Relaxed structures from a DFT study of these cases:
- a single Rh adatom on bare α-Al2O3(0001)
- a 2-atom Rh cluster on bare α-Al2O3(0001)
- a 3-atom Rh cluster on bare α-Al2O3(0001)
- a 4-atom Rh cluster on bare α-Al2O3(0001)
- a 5-atom Rh cluster on bare α-Al2O3(0001)
- a 6-atom Rh cluster on bare α-Al2O3(0001)

They can include metastable forms and reference structures, such as a clean host or a free molecule. Learned potentials proposed many of the starting structures, and made any amorphous part.

A slab (Al56O84Rh3, net moment 3 μB), relaxed in PBEsol with the first 35 atoms held:
143
Lattice="12.5758 0 0 -6.2879 10.891 0 0 0 25.3" pbc="T T F"
Al 0.001 0 2
Al 8.085 1.556 2
Al 3.594 3.112 2
Al -0.897 4.668 2
Al 7.187 6.224 2
Al 2.696 7.78 2
Al -1.796 9.336 2
O 11.002 0.59 2.137
O 1.299 1.069 2.137
O 3.871 1.453 2.137
O 6.511 2.146 2.137
O 9.383 2.625 2.137
O -0.621 3.009 2.137
O 2.019 3.702 2.137
O 4.892 4.181 2.137
O 7.464 4.565 2.137
O -2.472 5.258 2.137
O 0.401 5.737 2.137
O 2.972 6.121 2.137
O 5.612 6.814 2.137
O -4.091 7.293 2.137
O -1.519 7.677 2.137
O 1.121 8.369 2.137
O 3.994 8.848 2.137
O 6.565 9.233 2.137
O -3.37 9.925 2.137
O -0.498 10.404 2.137
O 2.074 10.789 2.137
Al 5.39 1.038 3.002
Al 0.899 2.593 3.002
Al 8.984 4.149 3.002
Al 4.492 5.705 3.002
Al 0.001 7.261 3.002
Al -4.49 8.817 3.002
Al 3.594 10.373 3.002
Al 2.694 0.519 3.296
Al 10.781 2.076 3.297
Al 6.289 3.63 3.29
Al 1.797 5.188 3.298
Al -2.692 6.742 3.293
Al 5.387 8.298 3.296
Al 0.9 9.852 3.296
O 4.271 0.062 4.299
O 6.791 0.554 4.29
O 9.602 0.926 4.286
O -0.216 1.621 4.296
O 2.302 2.112 4.299
O 5.1 2.48 4.286
O 7.868 3.171 4.286
O 10.387 3.672 4.294
O 0.611 4.046 4.298
O 3.371 4.734 4.287
O 5.886 5.224 4.276
O 8.704 5.606 4.277
O -1.112 6.292 4.289
O 1.397 6.785 4.288
O 4.204 7.16 4.291
O 6.975 7.851 4.282
O -3.089 8.342 4.293
O -0.286 8.716 4.292
O 2.482 9.396 4.297
O 4.999 9.892 4.3
O -4.778 10.272 4.297
Al 7.183 6.224 5.144
Al 0 0.004 5.199
Al 8.098 1.549 5.175
Al 3.592 3.117 5.181
Al -0.898 4.679 5.198
Al 2.691 7.773 5.198
Al -1.794 9.33 5.195
Al 5.383 1.024 5.586
Al 0.891 2.601 5.605
Al 9.002 4.147 5.614
Al 4.482 5.716 5.621
Al 0.005 7.262 5.597
Al -4.491 8.822 5.591
Al 3.597 10.363 5.604
O 4.702 4.056 6.447
O 7.472 4.792 6.428
O 8.373 0.099 6.499
O 11.169 0.473 6.511
O 1.113 0.984 6.506
O 3.91 1.661 6.543
O 6.671 2.025 6.481
O 9.188 2.511 6.477
O -0.622 3.219 6.51
O 2.19 3.592 6.504
O -2.291 5.161 6.485
O 0.212 5.654 6.512
O 2.966 6.338 6.483
O 5.805 6.718 6.458
O 8.315 7.205 6.493
O -1.504 7.886 6.503
O 1.289 8.256 6.507
O 3.814 8.747 6.517
O 6.589 9.429 6.522
O -3.206 9.814 6.513
O -0.685 10.313 6.503
Al 6.307 3.635 7.331
Al 2.691 0.533 7.52
Al 10.756 2.095 7.519
Al 1.799 5.199 7.513
Al -2.684 6.738 7.491
Al 5.379 8.266 7.524
Al 0.905 9.849 7.507
Al 7.191 6.227 7.702
Al 12.563 0.005 7.794
Al 8.091 1.57 7.773
Al 3.592 3.157 7.788
Al -0.934 4.663 7.802
Al 2.715 7.753 7.804
Al -1.799 9.34 7.794
O 5.985 5.105 8.458
O 6.967 0.462 8.643
O 7.665 3.129 8.588
O 3.202 4.672 8.644
O 8.686 5.792 8.638
Al 5.382 1.05 8.729
O 9.591 1.153 8.671
O -0.419 1.531 8.664
O 2.488 2.023 8.663
O 5.129 2.751 8.722
O 10.503 3.568 8.657
O 0.607 4.267 8.66
O -1.323 6.194 8.671
O 1.579 6.667 8.675
Al -0.005 7.262 8.732
O 4.228 7.319 8.682
O 6.788 7.705 8.661
O -2.922 8.216 8.655
Al -4.506 8.825 8.682
O -0.278 8.934 8.662
O 2.291 9.292 8.66
O 5.175 9.764 8.667
O -4.774 10.499 8.667
O -2.208 10.862 8.67
Al 0.894 2.601 8.758
Al 3.593 10.372 8.752
Al 8.965 4.122 9.205
Al 4.477 5.693 9.195
Rh 6.143 4.171 10.293
Rh 8.05 5.676 10.767
Rh 6.994 4.412 12.435

A slab (Al56O84Rh3, net moment 3 μB), relaxed in rev-vdW-DF2 with the first 35 atoms held:
143
Lattice="12.5758 0 0 -6.2879 10.891 0 0 0 25.3" pbc="T T F"
Al 0.001 0 2
Al 8.085 1.556 2
Al 3.594 3.112 2
Al -0.897 4.668 2
Al 7.187 6.224 2
Al 2.696 7.78 2
Al -1.796 9.336 2
O 11.002 0.59 2.137
O 1.299 1.069 2.137
O 3.871 1.453 2.137
O 6.511 2.146 2.137
O 9.383 2.625 2.137
O -0.621 3.009 2.137
O 2.019 3.702 2.137
O 4.892 4.181 2.137
O 7.464 4.565 2.137
O -2.472 5.258 2.137
O 0.401 5.737 2.137
O 2.972 6.121 2.137
O 5.612 6.814 2.137
O -4.091 7.293 2.137
O -1.519 7.677 2.137
O 1.121 8.369 2.137
O 3.994 8.848 2.137
O 6.565 9.233 2.137
O -3.37 9.925 2.137
O -0.498 10.404 2.137
O 2.074 10.789 2.137
Al 5.39 1.038 3.002
Al 0.899 2.593 3.002
Al 8.984 4.149 3.002
Al 4.492 5.705 3.002
Al 0.001 7.261 3.002
Al -4.49 8.817 3.002
Al 3.594 10.373 3.002
Al 2.694 0.519 3.304
Al 10.781 2.075 3.305
Al 6.289 3.63 3.297
Al 1.797 5.188 3.305
Al -2.692 6.742 3.3
Al 5.388 8.299 3.303
Al 0.9 9.852 3.304
O 4.272 0.062 4.307
O 6.792 0.555 4.3
O 9.6 0.929 4.297
O -0.217 1.619 4.305
O 2.302 2.111 4.307
O 5.101 2.483 4.296
O 7.868 3.171 4.296
O 10.388 3.671 4.303
O 0.613 4.046 4.305
O 3.372 4.733 4.297
O 5.889 5.225 4.287
O 8.704 5.606 4.286
O -1.113 6.29 4.3
O 1.399 6.785 4.299
O 4.204 7.161 4.301
O 6.973 7.849 4.293
O -3.089 8.341 4.302
O -0.286 8.717 4.302
O 2.48 9.396 4.306
O 4.997 9.892 4.308
O -4.778 10.272 4.306
Al -0.001 0.002 5.208
Al 8.095 1.549 5.189
Al 3.591 3.116 5.192
Al -0.895 4.676 5.208
Al 7.186 6.224 5.157
Al 2.691 7.775 5.209
Al -1.795 9.331 5.204
Al 5.382 1.025 5.608
Al 0.892 2.598 5.624
Al 9.003 4.146 5.627
Al 4.482 5.715 5.633
Al 0.005 7.261 5.619
Al -4.492 8.823 5.616
Al 3.596 10.365 5.624
O 8.368 0.101 6.519
O 11.171 0.479 6.528
O 1.115 0.977 6.523
O 6.675 2.029 6.499
O 9.19 2.514 6.501
O -0.622 3.217 6.525
O 2.192 3.595 6.518
O 4.706 4.059 6.471
O 7.471 4.788 6.453
O -2.291 5.161 6.505
O 0.215 5.648 6.527
O 2.966 6.336 6.504
O 5.802 6.716 6.485
O 8.315 7.198 6.507
O -1.51 7.886 6.52
O 1.292 8.259 6.524
O 3.815 8.746 6.532
O 6.577 9.431 6.534
O -3.199 9.819 6.527
O -0.682 10.309 6.521
O 3.9 1.662 6.552
Al 6.307 3.635 7.357
Al 2.691 0.53 7.531
Al 10.761 2.092 7.534
Al 1.799 5.196 7.527
Al -2.685 6.739 7.505
Al 5.38 8.273 7.537
Al 0.904 9.85 7.521
Al 7.193 6.229 7.725
Al 12.565 0.002 7.81
Al 8.088 1.57 7.797
Al 3.59 3.148 7.805
Al -0.927 4.663 7.819
Al 2.713 7.758 7.822
Al -1.8 9.339 7.809
O 5.992 5.105 8.508
O 7.669 3.129 8.628
O 6.965 0.464 8.679
O 9.591 1.15 8.702
O -0.411 1.528 8.693
O 2.483 2.02 8.692
O 5.125 2.738 8.745
O 10.512 3.567 8.682
O 0.609 4.261 8.69
O 3.204 4.666 8.669
O 8.687 5.788 8.665
O -1.317 6.195 8.697
O 1.576 6.67 8.702
O 4.227 7.322 8.707
O 6.792 7.709 8.693
O -2.923 8.22 8.687
O -0.28 8.93 8.692
O 2.295 9.295 8.69
O 5.172 9.769 8.698
O -4.774 10.488 8.697
O -2.205 10.861 8.7
Al -0.004 7.263 8.841
Al -4.504 8.821 8.832
Al 5.384 1.042 8.852
Al 0.894 2.599 8.859
Al 3.593 10.374 8.855
Al 8.977 4.122 9.231
Al 4.474 5.695 9.216
Rh 6.159 4.167 10.367
Rh 8.091 5.678 10.839
Rh 7.049 4.393 12.524

A slab (Al56O84Rh4, net moment 4 μB), relaxed in r2SCAN+rVV10 with the first 35 atoms held:
144
Lattice="12.5758 0 0 -6.2879 10.891 0 0 0 25.3" pbc="T T F"
Al 0.001 0 2
Al 8.085 1.556 2
Al 3.594 3.112 2
Al -0.897 4.668 2
Al 7.187 6.224 2
Al 2.696 7.78 2
Al -1.796 9.336 2
O 11.002 0.59 2.137
O 1.299 1.069 2.137
O 3.871 1.453 2.137
O 6.511 2.146 2.137
O 9.383 2.625 2.137
O -0.621 3.009 2.137
O 2.019 3.702 2.137
O 4.892 4.181 2.137
O 7.464 4.565 2.137
O -2.472 5.258 2.137
O 0.401 5.737 2.137
O 2.972 6.121 2.137
O 5.612 6.814 2.137
O -4.091 7.293 2.137
O -1.519 7.677 2.137
O 1.121 8.369 2.137
O 3.994 8.848 2.137
O 6.565 9.233 2.137
O -3.37 9.925 2.137
O -0.498 10.404 2.137
O 2.074 10.789 2.137
Al 5.39 1.038 3.002
Al 0.899 2.593 3.002
Al 8.984 4.149 3.002
Al 4.492 5.705 3.002
Al 0.001 7.261 3.002
Al -4.49 8.817 3.002
Al 3.594 10.373 3.002
Al 2.697 0.522 3.286
Al 10.777 2.072 3.285
Al 6.287 3.631 3.288
Al 1.801 5.181 3.283
Al -2.698 6.742 3.286
Al 5.394 8.3 3.278
Al 0.901 9.86 3.279
O 4.273 0.063 4.281
O 6.787 0.56 4.278
O 9.59 0.932 4.286
O -0.213 1.633 4.281
O 2.297 2.125 4.282
O 5.102 2.483 4.277
O 7.869 3.172 4.289
O 10.376 3.665 4.282
O 0.602 4.069 4.305
O 3.377 4.728 4.277
O 5.898 5.223 4.276
O 8.7 5.604 4.288
O -1.106 6.278 4.297
O 1.395 6.787 4.272
O 4.214 7.152 4.26
O 6.988 7.845 4.276
O -3.073 8.337 4.297
O -0.292 8.711 4.284
O 2.468 9.392 4.271
O 5 9.902 4.275
O -4.771 10.271 4.282
Al 2.714 7.769 5.125
Al 0.004 0.015 5.167
Al 8.073 1.551 5.189
Al 3.599 3.112 5.182
Al -0.934 4.648 5.189
Al 7.189 6.22 5.175
Al -1.79 9.357 5.194
Al 0.005 7.269 5.52
Al 5.391 1.047 5.593
Al 0.904 2.607 5.596
Al 8.968 4.137 5.601
Al 4.499 5.684 5.613
Al -4.474 8.813 5.58
Al 3.586 10.396 5.608
O 2.968 6.34 6.432
O 5.822 6.713 6.42
O 3.803 8.741 6.399
O 8.35 0.1 6.465
O 11.198 0.482 6.466
O 1.117 0.98 6.477
O 3.878 1.657 6.482
O 6.68 2.03 6.495
O 9.2 2.519 6.489
O -0.602 3.245 6.496
O 2.193 3.602 6.486
O 4.711 4.059 6.455
O 7.468 4.772 6.491
O -2.299 5.134 6.477
O 8.295 7.214 6.517
O -1.463 7.854 6.522
O 1.266 8.239 6.503
O 6.584 9.44 6.462
O -3.188 9.802 6.49
O -0.686 10.315 6.478
O 0.244 5.761 6.603
Al 5.384 8.301 7.31
Al 2.698 0.531 7.479
Al 10.76 2.042 7.509
Al 6.269 3.643 7.507
Al 1.866 5.184 7.521
Al -2.718 6.719 7.518
Al 0.913 9.867 7.496
Al 2.752 7.786 7.664
Al 12.554 0.007 7.755
Al 8.102 1.534 7.778
Al 3.611 3.137 7.771
Al -0.91 4.649 7.807
Al 7.13 6.202 7.777
Al -1.779 9.339 7.793
Al 0.001 7.219 8.232
O 4.303 7.285 8.441
O 6.973 0.433 8.649
O 9.613 1.082 8.618
O -0.394 1.527 8.636
O 2.481 2.011 8.624
O 5.113 2.688 8.643
O 7.68 3.067 8.637
O -2.038 3.542 8.646
O 0.639 4.261 8.641
O 3.236 4.663 8.608
O 5.999 5.127 8.623
O 8.666 5.801 8.643
O -1.313 6.186 8.618
O -2.912 8.225 8.633
O -0.24 8.887 8.586
O 2.357 9.288 8.599
O 5.11 9.768 8.576
O -4.786 10.476 8.614
O -2.196 10.861 8.637
O 1.626 6.741 8.666
O 6.757 7.772 8.658
Al -4.476 8.823 8.74
Al 5.398 1.033 8.777
Al 0.908 2.599 8.781
Al 8.966 4.145 8.805
Al 4.472 5.693 9.27
Al 3.571 10.392 9.286
Rh 5.104 8.314 10.234
Rh 2.483 7.913 10.501
Rh 4.077 6.521 11.547
Rh 3.629 9.667 11.624

A slab (Al56O84Rh4, net moment 4 μB), relaxed in r2SCAN+rVV10 with the first 35 atoms held:
144
Lattice="12.5758 0 0 -6.2879 10.891 0 0 0 25.3" pbc="T T F"
Al 0.001 0 2
Al 8.085 1.556 2
Al 3.594 3.112 2
Al -0.897 4.668 2
Al 7.187 6.224 2
Al 2.696 7.78 2
Al -1.796 9.336 2
O 11.002 0.59 2.137
O 1.299 1.069 2.137
O 3.871 1.453 2.137
O 6.511 2.146 2.137
O 9.383 2.625 2.137
O -0.621 3.009 2.137
O 2.019 3.702 2.137
O 4.892 4.181 2.137
O 7.464 4.565 2.137
O -2.472 5.258 2.137
O 0.401 5.737 2.137
O 2.972 6.121 2.137
O 5.612 6.814 2.137
O -4.091 7.293 2.137
O -1.519 7.677 2.137
O 1.121 8.369 2.137
O 3.994 8.848 2.137
O 6.565 9.233 2.137
O -3.37 9.925 2.137
O -0.498 10.404 2.137
O 2.074 10.789 2.137
Al 5.39 1.038 3.002
Al 0.899 2.593 3.002
Al 8.984 4.149 3.002
Al 4.492 5.705 3.002
Al 0.001 7.261 3.002
Al -4.49 8.817 3.002
Al 3.594 10.373 3.002
Al 2.689 0.518 3.278
Al 10.784 2.073 3.284
Al 6.292 3.636 3.281
Al 1.795 5.189 3.277
Al -2.697 6.742 3.284
Al 5.392 8.297 3.287
Al 0.901 9.851 3.284
O 4.282 0.059 4.283
O 6.794 0.571 4.295
O 9.603 0.93 4.281
O -0.211 1.615 4.285
O 2.311 2.109 4.271
O 5.103 2.482 4.271
O 7.855 3.155 4.304
O 10.371 3.667 4.28
O 0.604 4.047 4.275
O 3.378 4.74 4.259
O 5.896 5.228 4.277
O 8.69 5.593 4.282
O -1.118 6.29 4.282
O 1.391 6.798 4.276
O 4.207 7.163 4.276
O 6.978 7.844 4.276
O -3.088 8.338 4.281
O -0.292 8.728 4.297
O 2.477 9.4 4.288
O 4.997 9.895 4.288
O -4.775 10.265 4.277
Al 3.594 3.134 5.126
Al 8.118 1.535 5.19
Al -0.912 4.662 5.168
Al 7.185 6.228 5.182
Al 2.698 7.783 5.177
Al -1.816 9.33 5.194
Al -6.276 10.883 5.189
Al 5.381 1.037 5.518
Al 0.884 2.575 5.606
Al 8.969 4.147 5.594
Al 4.508 5.721 5.612
Al -0.004 7.277 5.576
Al -4.499 8.812 5.591
Al 3.613 10.366 5.598
O 2.208 3.591 6.399
O 4.705 4.068 6.431
O 2.955 6.353 6.42
O 8.382 0.108 6.477
O 11.186 0.484 6.488
O 1.13 0.958 6.466
O 3.911 1.645 6.502
O 9.17 2.523 6.495
O -0.625 3.233 6.465
O 7.464 4.766 6.485
O -2.304 5.143 6.477
O 0.212 5.65 6.463
O 5.809 6.718 6.455
O 8.306 7.197 6.48
O -1.502 7.896 6.49
O 1.283 8.242 6.518
O 3.812 8.749 6.49
O 6.582 9.438 6.494
O -3.197 9.806 6.477
O -0.68 10.366 6.521
O 6.57 1.999 6.599
Al 1.799 5.181 7.311
Al 2.678 0.525 7.495
Al 10.819 2.074 7.508
Al 6.257 3.69 7.521
Al -2.705 6.738 7.479
Al 5.391 8.275 7.507
Al 0.932 9.846 7.518
Al 3.562 3.158 7.663
Al 0.012 0.025 7.777
Al 8.109 1.556 7.805
Al -0.892 4.644 7.755
Al 7.157 6.226 7.769
Al 2.744 7.739 7.779
Al -1.808 9.349 7.793
Al 5.427 1.057 8.23
O 3.219 4.75 8.442
O 4.102 0.017 8.586
O 6.979 0.439 8.617
O 9.631 1.131 8.644
O -0.352 1.561 8.615
O 2.457 2.066 8.599
O 7.67 3.09 8.639
O -2.022 3.563 8.635
O 0.665 4.207 8.575
O 6.022 5.138 8.606
O 8.697 5.81 8.623
O -1.289 6.176 8.611
O 4.241 7.299 8.623
O 6.795 7.751 8.642
O -2.917 8.226 8.637
O -0.276 8.926 8.631
O 2.322 9.272 8.643
O 5.183 9.784 8.636
O -4.758 10.489 8.648
O 5.031 2.704 8.662
O 1.57 6.632 8.656
Al -0.011 7.271 8.718
Al 8.975 4.155 8.779
Al -4.49 8.825 8.777
Al 3.607 10.359 8.803
Al 0.892 2.565 9.285
Al 4.514 5.692 9.267
Rh 1.93 4.921 10.235
Rh 3.582 2.852 10.495
Rh 3.999 4.924 11.55
Rh 1.491 2.971 11.624

A slab (Al56O84Rh4, net moment 6 μB), relaxed in r2SCAN+rVV10 with the first 35 atoms held:
144
Lattice="12.5758 0 0 -6.2879 10.891 0 0 0 25.3" pbc="T T F"
Al 0.001 0 2
Al 8.085 1.556 2
Al 3.594 3.112 2
Al -0.897 4.668 2
Al 7.187 6.224 2
Al 2.696 7.78 2
Al -1.796 9.336 2
O 11.002 0.59 2.137
O 1.299 1.069 2.137
O 3.871 1.453 2.137
O 6.511 2.146 2.137
O 9.383 2.625 2.137
O -0.621 3.009 2.137
O 2.019 3.702 2.137
O 4.892 4.181 2.137
O 7.464 4.565 2.137
O -2.472 5.258 2.137
O 0.401 5.737 2.137
O 2.972 6.121 2.137
O 5.612 6.814 2.137
O -4.091 7.293 2.137
O -1.519 7.677 2.137
O 1.121 8.369 2.137
O 3.994 8.848 2.137
O 6.565 9.233 2.137
O -3.37 9.925 2.137
O -0.498 10.404 2.137
O 2.074 10.789 2.137
Al 5.39 1.038 3.002
Al 0.899 2.593 3.002
Al 8.984 4.149 3.002
Al 4.492 5.705 3.002
Al 0.001 7.261 3.002
Al -4.49 8.817 3.002
Al 3.594 10.373 3.002
Al 2.698 0.516 3.285
Al 10.774 2.074 3.28
Al 6.293 3.629 3.285
Al 1.8 5.192 3.283
Al -2.696 6.744 3.279
Al 5.387 8.298 3.286
Al 0.9 9.853 3.287
O 4.272 0.064 4.288
O 6.793 0.561 4.288
O 9.597 0.929 4.276
O -0.21 1.614 4.283
O 2.304 2.126 4.295
O 5.111 2.487 4.282
O 7.873 3.172 4.284
O 10.397 3.665 4.274
O 0.612 4.039 4.272
O 3.364 4.711 4.304
O 5.881 5.222 4.281
O 8.69 5.603 4.275
O -1.112 6.296 4.262
O 1.404 6.783 4.278
O 4.199 7.149 4.283
O 6.967 7.846 4.283
O -3.1 8.353 4.277
O -0.284 8.719 4.277
O 2.485 9.399 4.276
O 4.997 9.892 4.281
O -4.783 10.284 4.297
Al -0.896 4.69 5.134
Al 8.096 1.55 5.187
Al 3.625 3.092 5.191
Al 7.174 6.217 5.168
Al 2.692 7.783 5.181
Al -1.792 9.339 5.175
Al 6.267 10.886 5.194
Al 0.892 2.593 5.516
Al 5.407 1.032 5.598
Al 8.972 4.131 5.608
Al 4.478 5.702 5.595
Al 0.015 7.275 5.612
Al -4.496 8.832 5.577
Al 3.585 10.368 5.591
O -2.28 5.15 6.4
O 0.213 5.625 6.44
O -1.536 7.909 6.424
O 8.376 0.101 6.492
O 11.173 0.47 6.476
O 1.116 1.031 6.522
O 3.89 1.664 6.478
O 6.692 2.04 6.488
O 9.209 2.509 6.459
O -0.57 3.197 6.505
O 4.68 4.081 6.497
O 7.462 4.788 6.467
O 2.972 6.321 6.486
O 5.782 6.698 6.478
O 8.299 7.206 6.465
O 1.316 8.271 6.456
O 3.814 8.752 6.48
O 6.582 9.451 6.49
O -3.21 9.798 6.519
O -0.682 10.306 6.487
O 2.084 3.556 6.593
Al -2.689 6.736 7.316
Al 2.724 0.514 7.519
Al 10.758 2.083 7.497
Al 6.326 3.63 7.508
Al 1.765 5.242 7.522
Al 5.38 8.292 7.477
Al 0.899 9.834 7.499
Al -0.931 4.706 7.682
Al 12.561 0.012 7.794
Al 8.094 1.58 7.774
Al 3.614 3.112 7.806
Al 7.198 6.199 7.756
Al 2.669 7.781 7.766
Al -1.756 9.3 7.776
Al 0.924 2.611 8.22
O -1.271 6.301 8.46
O 6.977 0.449 8.633
O 9.609 1.15 8.647
O -0.394 1.567 8.588
O 2.479 1.998 8.614
O 5.137 2.688 8.646
O 7.73 3.114 8.619
O -2.046 3.612 8.566
O 3.18 4.647 8.64
O 6.067 5.118 8.636
O 8.759 5.763 8.574
O 1.536 6.693 8.612
O 4.207 7.365 8.622
O 6.797 7.73 8.613
O -0.254 8.866 8.613
O 2.3 9.304 8.64
O 5.166 9.778 8.636
O -4.77 10.481 8.632
O -2.173 10.831 8.642
O 0.543 4.258 8.668
O -2.921 8.187 8.664
Al -4.502 8.826 8.718
Al 5.402 1.025 8.795
Al 4.487 5.71 8.772
Al 3.592 10.378 8.77
Al 0.029 7.266 9.241
Al 8.996 4.114 9.25
Rh -2.542 6.457 10.286
Rh -0.779 4.482 10.64
Rh 9.538 4.551 11.623
Rh -0.509 6.683 11.578

A slab (Al56O84Rh4, net moment 6 μB), relaxed in r2SCAN+rVV10 with the first 35 atoms held:
144
Lattice="12.5758 0 0 -6.2879 10.891 0 0 0 25.3" pbc="T T F"
Al 0.001 0 2
Al 8.085 1.556 2
Al 3.594 3.112 2
Al -0.897 4.668 2
Al 7.187 6.224 2
Al 2.696 7.78 2
Al -1.796 9.336 2
O 11.002 0.59 2.137
O 1.299 1.069 2.137
O 3.871 1.453 2.137
O 6.511 2.146 2.137
O 9.383 2.625 2.137
O -0.621 3.009 2.137
O 2.019 3.702 2.137
O 4.892 4.181 2.137
O 7.464 4.565 2.137
O -2.472 5.258 2.137
O 0.401 5.737 2.137
O 2.972 6.121 2.137
O 5.612 6.814 2.137
O -4.091 7.293 2.137
O -1.519 7.677 2.137
O 1.121 8.369 2.137
O 3.994 8.848 2.137
O 6.565 9.233 2.137
O -3.37 9.925 2.137
O -0.498 10.404 2.137
O 2.074 10.789 2.137
Al 5.39 1.038 3.002
Al 0.899 2.593 3.002
Al 8.984 4.149 3.002
Al 4.492 5.705 3.002
Al 0.001 7.261 3.002
Al -4.49 8.817 3.002
Al 3.594 10.373 3.002
Al 2.696 0.518 3.287
Al 10.783 2.076 3.279
Al 6.286 3.632 3.279
Al 1.797 5.186 3.285
Al -2.695 6.742 3.287
Al 5.391 8.299 3.287
Al 0.899 9.851 3.279
O 4.271 0.06 4.286
O 6.785 0.556 4.259
O 9.601 0.931 4.26
O -0.209 1.62 4.281
O 2.298 2.117 4.281
O 5.096 2.491 4.277
O 7.868 3.182 4.26
O 10.389 3.678 4.278
O 0.612 4.048 4.284
O 3.376 4.73 4.284
O 5.889 5.232 4.282
O 8.697 5.607 4.287
O -1.111 6.288 4.282
O 1.404 6.782 4.285
O 4.205 7.154 4.282
O 6.972 7.843 4.295
O -3.09 8.339 4.295
O -0.288 8.707 4.282
O 2.482 9.391 4.277
O 5 9.892 4.286
O -4.777 10.268 4.295
Al 8.085 1.556 5.103
Al 0.003 0.004 5.186
Al 3.589 3.109 5.176
Al -0.898 4.673 5.176
Al 7.182 6.223 5.187
Al 2.701 7.777 5.176
Al -1.793 9.332 5.186
Al 5.377 1.033 5.597
Al 0.908 2.592 5.582
Al 8.985 4.164 5.597
Al 4.489 5.713 5.58
Al -0.004 7.254 5.581
Al -4.49 8.816 5.602
Al 3.605 10.363 5.597
O 8.359 0.106 6.415
O 6.691 2.043 6.418
O 9.203 2.52 6.416
O 11.193 0.486 6.452
O 1.115 0.988 6.505
O 3.872 1.671 6.475
O -0.606 3.219 6.474
O 2.189 3.587 6.486
O 4.703 4.089 6.475
O 7.458 4.782 6.454
O -2.285 5.146 6.477
O 0.216 5.647 6.488
O 2.987 6.325 6.488
O 5.774 6.694 6.506
O 8.302 7.195 6.507
O -1.497 7.877 6.506
O 1.295 8.252 6.476
O 3.803 8.742 6.476
O 6.572 9.44 6.506
O -3.194 9.815 6.507
O -0.683 10.292 6.454
Al 10.787 2.084 7.391
Al 6.276 3.632 7.396
Al 0.904 9.843 7.394
Al 2.716 0.526 7.506
Al 1.797 5.186 7.481
Al -2.698 6.721 7.506
Al 5.374 8.312 7.507
Al 8.085 1.556 7.611
Al 3.604 3.095 7.766
Al -0.919 4.665 7.767
Al 7.201 6.202 7.783
Al 2.704 7.799 7.768
Al -1.784 9.359 7.783
Al 6.264 10.889 7.781
O 6.964 0.445 8.509
O 9.609 1.138 8.502
O 7.684 3.081 8.509
O 4.151 0.008 8.647
O -0.426 1.536 8.638
O 2.481 2.005 8.647
O 5.146 2.678 8.612
O 10.524 3.538 8.613
O 0.611 4.249 8.621
O 3.2 4.629 8.621
O 6.071 5.086 8.638
O 8.711 5.739 8.647
O -1.3 6.184 8.648
O 1.578 6.681 8.622
O 4.21 7.37 8.647
O 6.786 7.742 8.64
O -2.909 8.229 8.641
O -0.252 8.938 8.639
O 2.296 9.343 8.613
O 5.108 9.814 8.648
O -4.771 10.479 8.64
Al 0.898 2.589 8.733
Al 4.496 5.707 8.725
Al -0.004 7.263 8.728
Al -4.49 8.816 8.761
Al 5.439 1.055 9.097
Al 8.97 4.1 9.102
Al 3.559 10.407 9.104
Rh 7.618 0.095 10.58
Rh 9.613 1.85 10.577
Rh 7.095 2.695 10.595
Rh 8.12 1.539 12.483
